Relaxed crystal structures

BaY2S4 (Pnma), relaxed in r2SCAN:
{"group": "Pnma", "cell": {"a": 12.292, "b": 4.044, "c": 14.549}, "sites": [["Ba", "4c", 0.242, 0.25, 0.1618], ["Y", "4c", 0.0666, 0.25, 0.3911], ["Y", "4c", 0.0794, 0.25, 0.8985], ["S", "4c", 0.0819, 0.25, 0.5767], ["S", "4c", 0.2932, 0.25, 0.8364], ["S", "4c", 0.376, 0.25, 0.5238], ["S", "4c", 0.477, 0.25, 0.2832]]}

SrY2Se4 (Pnma), relaxed in r2SCAN:
{"group": "Pnma", "cell": {"a": 12.613, "b": 4.143, "c": 14.959}, "sites": [["Sr", "4c", 0.2404, 0.25, 0.165], ["Y", "4c", 0.0624, 0.25, 0.389], ["Y", "4c", 0.0836, 0.25, 0.9018], ["Se", "4c", 0.0904, 0.25, 0.5773], ["Se", "4c", 0.2951, 0.25, 0.8273], ["Se", "4c", 0.3708, 0.25, 0.5305], ["Se", "4c", 0.4726, 0.25, 0.2845]]}

SrY2S4 (Pnma), relaxed in r2SCAN:
{"group": "Pnma", "cell": {"a": 12.039, "b": 3.992, "c": 14.347}, "sites": [["Sr", "4c", 0.2419, 0.25, 0.162], ["Y", "4c", 0.0666, 0.25, 0.3894], ["Y", "4c", 0.0817, 0.25, 0.8994], ["S", "4c", 0.0866, 0.25, 0.578], ["S", "4c", 0.2933, 0.25, 0.8257], ["S", "4c", 0.3707, 0.25, 0.5275], ["S", "4c", 0.4763, 0.25, 0.2842]]}
